Relaxed surfaces of CuSbAs2 (I-42d)

Miller indices refer to the conventional cell with roughly a = 5.8 Å, c = 11.8 Å. A slab's termination, or an adsorbate's site, needn't be the most stable one. Unless it was free, the lattice is the bulk crystal's, which may come from another functional.

A (112) slab (12 As, 6 Cu and 6 Sb atoms), relaxed in RPBE with the first 8 atoms held:
24
Lattice="7.2668 0 0 0 8.3356 0 0 0 22.1088" pbc="T T F"
As 5.003 3.988 10.554
As 1.37 6.431 10.554
As 4.797 0.179 10.848
As 1.164 1.904 10.848
Cu 2.486 0 11.555
Cu 6.119 2.084 11.555
Sb 2.486 4.168 11.555
Sb 6.119 6.252 11.555
As 3.711 2.181 7.125
As 0.078 8.239 7.125
As 7.147 4.381 7.623
As 3.513 6.038 7.623
Sb 1.217 2.129 8.156
Cu 4.846 4.106 8.16
Cu 1.212 6.313 8.16
Sb 4.851 8.29 8.156
As 2.36 0.002 13.968
As 5.993 2.082 13.968
As 2.37 4.283 14.231
As 6.004 6.137 14.231
Cu 7.249 4.082 14.349
Cu 3.616 6.338 14.349
Sb 7.238 0.029 15.224
Sb 3.604 2.054 15.224

A (112) slab with C added as an adsorbate (12 As, 1 C, 6 Cu and 6 Sb atoms), relaxed in RPBE with the first 16 atoms held:
25
Lattice="7.2668 0 0 0 8.3356 0 0 0 22.1088" pbc="T T F"
Sb 7.238 0.029 5.635
Sb 3.604 2.054 5.635
Cu 7.249 4.082 6.51
Cu 3.616 6.338 6.51
As 2.37 4.283 6.627
As 6.004 6.137 6.627
As 2.36 0.002 6.891
As 5.993 2.082 6.891
Cu 2.486 0 9.304
Cu 6.119 2.084 9.304
Sb 2.486 4.168 9.304
Sb 6.119 6.252 9.304
As 4.797 0.179 10.011
As 1.164 1.904 10.011
As 5.003 3.988 10.305
As 1.37 6.431 10.305
Cu 0.347 5.823 12.396
Sb 4.532 7.97 12.629
Sb 0.916 1.744 12.731
Cu 5.301 4.299 12.707
C 3.629 3.684 13.457
As 6.985 7.869 13.601
As 3.348 1.854 13.906
As 2.429 5.022 13.88
As 0.066 3.941 13.985

A (112) slab with C added as an adsorbate (12 As, 1 C, 6 Cu and 6 Sb atoms), relaxed in RPBE with the first 16 atoms held:
25
Lattice="7.2668 0 0 0 8.3356 0 0 0 22.1088" pbc="T T F"
Sb 7.238 0.029 5.635
Sb 3.604 2.054 5.635
Cu 7.249 4.082 6.51
Cu 3.616 6.338 6.51
As 2.37 4.283 6.627
As 6.004 6.137 6.627
As 2.36 0.002 6.891
As 5.993 2.082 6.891
Cu 2.486 0 9.304
Cu 6.119 2.084 9.304
Sb 2.486 4.168 9.304
Sb 6.119 6.252 9.304
As 4.797 0.179 10.011
As 1.164 1.904 10.011
As 5.003 3.988 10.305
As 1.37 6.431 10.305
Cu 5.757 4.355 12.535
Cu 0.578 5.968 12.554
Sb 1.202 1.727 12.725
Sb 4.448 8.15 12.711
C 3.325 1.685 13.131
As 7.008 8.001 13.656
As 4.043 3.214 13.92
As 0.351 3.906 14.046
As 2.473 5.04 14.288

A (112) slab (12 As, 6 Cu and 6 Sb atoms), relaxed in RPBE with the first 16 atoms held:
24
Lattice="7.2668 0 0 0 8.3356 0 0 0 22.1088" pbc="T T F"
Sb 7.238 0.029 5.635
Sb 3.604 2.054 5.635
Cu 7.249 4.082 6.51
Cu 3.616 6.338 6.51
As 2.37 4.283 6.627
As 6.004 6.137 6.627
As 2.36 0.002 6.891
As 5.993 2.082 6.891
Cu 2.486 0 9.304
Cu 6.119 2.084 9.304
Sb 2.486 4.168 9.304
Sb 6.119 6.252 9.304
As 4.797 0.179 10.011
As 1.164 1.904 10.011
As 5.003 3.988 10.305
As 1.37 6.431 10.305
Cu 0.239 6.114 12.47
Cu 4.992 4.901 12.552
Sb 5.137 7.648 12.632
Sb 1.134 2.274 12.69
As 0.22 8.253 13.736
As 3.231 3.615 13.831
As 6.853 4.108 13.935
As 1.639 5.359 14.426

A (112) slab with N added as an adsorbate (12 As, 6 Cu, 1 N and 6 Sb atoms), relaxed in RPBE with the first 16 atoms held:
25
Lattice="7.2668 0 0 0 8.3356 0 0 0 22.1088" pbc="T T F"
Sb 7.238 0.029 5.635
Sb 3.604 2.054 5.635
Cu 7.249 4.082 6.51
Cu 3.616 6.338 6.51
As 2.37 4.283 6.627
As 6.004 6.137 6.627
As 2.36 0.002 6.891
As 5.993 2.082 6.891
Cu 2.486 0 9.304
Cu 6.119 2.084 9.304
Sb 2.486 4.168 9.304
Sb 6.119 6.252 9.304
As 4.797 0.179 10.011
As 1.164 1.904 10.011
As 5.003 3.988 10.305
As 1.37 6.431 10.305
Cu 0.288 5.826 12.373
Sb 4.529 8.013 12.636
Sb 0.943 1.684 12.708
Cu 5.209 4.307 12.671
N 3.551 3.714 13.577
As 6.965 7.855 13.654
As 2.273 4.97 13.889
As 3.318 1.883 13.979
As 0.025 3.875 13.955

A (112) slab with O added as an adsorbate (12 As, 6 Cu, 1 O and 6 Sb atoms), relaxed in RPBE with the first 16 atoms held:
25
Lattice="7.2668 0 0 0 8.3356 0 0 0 22.1088" pbc="T T F"
Sb 7.238 0.029 5.635
Sb 3.604 2.054 5.635
Cu 7.249 4.082 6.51
Cu 3.616 6.338 6.51
As 2.37 4.283 6.627
As 6.004 6.137 6.627
As 2.36 0.002 6.891
As 5.993 2.082 6.891
Cu 2.486 0 9.304
Cu 6.119 2.084 9.304
Sb 2.486 4.168 9.304
Sb 6.119 6.252 9.304
As 4.797 0.179 10.011
As 1.164 1.904 10.011
As 5.003 3.988 10.305
As 1.37 6.431 10.305
Sb 1.266 2.082 12.719
Cu 4.991 3.856 12.701
Cu 0.969 6.259 12.678
Sb 4.889 8.243 12.71
As 7.214 4.254 13.474
As 3.347 5.712 13.526
As 3.753 2.107 13.815
As 0.097 8.252 13.791
O 3.437 5.753 15.177

A (112) slab with O added as an adsorbate (12 As, 6 Cu, 1 O and 6 Sb atoms), relaxed in RPBE with the first 16 atoms held:
25
Lattice="7.2668 0 0 0 8.3356 0 0 0 22.1088" pbc="T T F"
Sb 7.238 0.029 5.635
Sb 3.604 2.054 5.635
Cu 7.249 4.082 6.51
Cu 3.616 6.338 6.51
As 2.37 4.283 6.627
As 6.004 6.137 6.627
As 2.36 0.002 6.891
As 5.993 2.082 6.891
Cu 2.486 0 9.304
Cu 6.119 2.084 9.304
Sb 2.486 4.168 9.304
Sb 6.119 6.252 9.304
As 4.797 0.179 10.011
As 1.164 1.904 10.011
As 5.003 3.988 10.305
As 1.37 6.431 10.305
Cu 4.31 4.214 12.534
Sb 5.056 0.277 12.723
Sb 1.228 2.332 12.696
Cu 1.071 6.363 12.759
O 2.965 5.767 13.246
As 6.241 5.388 13.422
As 0.219 0.09 13.798
As 3.685 2.299 13.781
As 4.193 6.562 14.285

A (112) slab (12 As, 6 Cu and 6 Sb atoms), relaxed in RPBE with the first 16 atoms held:
24
Lattice="7.2668 0 0 0 8.3356 0 0 0 22.1088" pbc="T T F"
Sb 7.238 0.029 5.635
Sb 3.604 2.054 5.635
Cu 7.249 4.082 6.51
Cu 3.616 6.338 6.51
As 2.37 4.283 6.627
As 6.004 6.137 6.627
As 2.36 0.002 6.891
As 5.993 2.082 6.891
Cu 2.486 0 9.304
Cu 6.119 2.084 9.304
Sb 2.486 4.168 9.304
Sb 6.119 6.252 9.304
As 4.797 0.179 10.011
As 1.164 1.904 10.011
As 5.003 3.988 10.305
As 1.37 6.431 10.305
Sb 1.244 2.143 12.701
Cu 4.875 4.109 12.701
Cu 1.243 6.326 12.702
Sb 4.881 8.293 12.702
As 7.174 4.393 13.237
As 3.542 6.045 13.242
As 3.739 2.184 13.734
As 0.107 8.252 13.736

A (112) slab with CO added as an adsorbate (12 As, 1 C, 6 Cu, 1 O and 6 Sb atoms), relaxed in RPBE with the first 16 atoms held:
26
Lattice="7.2668 0 0 0 8.3356 0 0 0 22.1088" pbc="T T F"
As 3.711 2.181 5.875
As 0.078 8.239 5.875
As 7.147 4.381 6.373
As 3.513 6.038 6.373
Sb 1.217 2.129 6.906
Cu 4.846 4.106 6.91
Cu 1.212 6.313 6.91
Sb 4.851 8.29 6.906
As 5.003 3.988 9.304
As 1.37 6.431 9.304
As 4.797 0.179 9.598
As 1.164 1.904 9.598
Cu 2.486 0 10.305
Cu 6.119 2.084 10.305
Sb 2.486 4.168 10.305
Sb 6.119 6.252 10.305
As 2.374 0.043 12.716
As 6.039 2.252 12.706
As 2.332 4.325 12.971
As 6.019 6.194 12.979
Cu 3.629 6.358 13.074
Cu 7.235 4.17 13.752
Sb 7.223 0.121 13.921
Sb 3.627 2.128 13.933
C 7.256 4.144 15.621
O 7.232 4.108 16.771

A (112) slab with CO added as an adsorbate (12 As, 1 C, 6 Cu, 1 O and 6 Sb atoms), relaxed in RPBE with the first 16 atoms held:
26
Lattice="7.2668 0 0 0 8.3356 0 0 0 22.1088" pbc="T T F"
Sb 7.238 0.029 5.635
Sb 3.604 2.054 5.635
Cu 7.249 4.082 6.51
Cu 3.616 6.338 6.51
As 2.37 4.283 6.627
As 6.004 6.137 6.627
As 2.36 0.002 6.891
As 5.993 2.082 6.891
Cu 2.486 0 9.304
Cu 6.119 2.084 9.304
Sb 2.486 4.168 9.304
Sb 6.119 6.252 9.304
As 4.797 0.179 10.011
As 1.164 1.904 10.011
As 5.003 3.988 10.305
As 1.37 6.431 10.305
Cu 0.108 6.396 12.343
As 5.441 4.895 12.593
Sb 0.848 2.266 12.723
Sb 4.592 0.081 12.784
As 3.31 6.095 12.958
As 7.094 8.311 13.731
As 3.055 1.773 14.155
Cu 4.156 3.902 14.389
C 4.433 4.51 16.129
O 4.531 4.886 17.21

A (112) slab with CO added as an adsorbate (12 As, 1 C, 6 Cu, 1 O and 6 Sb atoms), relaxed in RPBE with the first 16 atoms held:
26
Lattice="7.2668 0 0 0 8.3356 0 0 0 22.1088" pbc="T T F"
Sb 7.238 0.029 5.635
Sb 3.604 2.054 5.635
Cu 7.249 4.082 6.51
Cu 3.616 6.338 6.51
As 2.37 4.283 6.627
As 6.004 6.137 6.627
As 2.36 0.002 6.891
As 5.993 2.082 6.891
Cu 2.486 0 9.304
Cu 6.119 2.084 9.304
Sb 2.486 4.168 9.304
Sb 6.119 6.252 9.304
As 4.797 0.179 10.011
As 1.164 1.904 10.011
As 5.003 3.988 10.305
As 1.37 6.431 10.305
Sb 1.179 2.94 12.542
Cu 4.281 4.623 12.459
Cu 1.684 5.725 12.648
Sb 4.67 0.037 12.714
As 3.71 6.268 14.027
As 6.553 1.61 14.056
As 3.034 1.688 14.1
C 0.581 6.05 14.139
As 4.84 3.345 14.518
O 0.154 6.229 15.193

A (101) slab (24 As, 12 Cu and 12 Sb atoms), relaxed in r2SCAN+rVV10 with the first 24 atoms held:
48
Lattice="7.0684 0 0 -2.401 10.4967 0 0 0 30.3572" pbc="T T F"
Cu 4.735 1.038 11.642
Cu 0 6.286 11.642
As 3.448 2.904 12.285
As -1.287 8.152 12.285
Cu 1.2 2.609 12.928
Cu 3.534 7.858 12.928
As 0.12 4.661 13.344
As 2.453 9.91 13.344
Sb 4.735 4.181 14.214
Sb 0 9.429 14.214
As 1.32 1.262 14.857
As 3.654 6.51 14.857
Sb 5.935 0.504 15.5
Sb 1.2 5.752 15.5
As 4.649 2.647 16.37
As -0.086 7.896 16.37
Cu 2.401 2.075 16.786
Cu 4.735 7.324 16.786
As 1.114 3.942 17.429
As 3.448 9.19 17.429
Cu 5.935 3.647 18.073
Cu 1.2 8.895 18.073
As 2.521 0.451 18.489
As 4.854 5.699 18.489
As 1.193 6.602 7.444
As 2.044 4.351 8.088
As 4.779 8.945 8.244
Cu -0.886 7.118 8.381
Sb -0.24 3.047 8.836
Sb 2.331 8.281 9.153
As 3.667 0.171 9.638
As -1.149 5.323 9.815
Sb 3.413 4.758 10.36
Sb -1.177 10.007 10.367
As -0.068 1.71 11.154
As 2.239 6.855 11.342
Sb 2.419 5.138 19.38
Sb -2.305 10.453 19.368
As 1.21 7.426 19.895
As 5.868 2.196 19.958
Sb 3.571 1.162 20.836
Sb -1.198 6.705 20.769
Cu 2.838 8.303 21.201
As 2.27 3.453 21.435
Cu -0.14 3.54 21.551
As 4.941 9.065 21.598
Cu 4.412 4.089 22.032
As -0.906 5.302 22.879
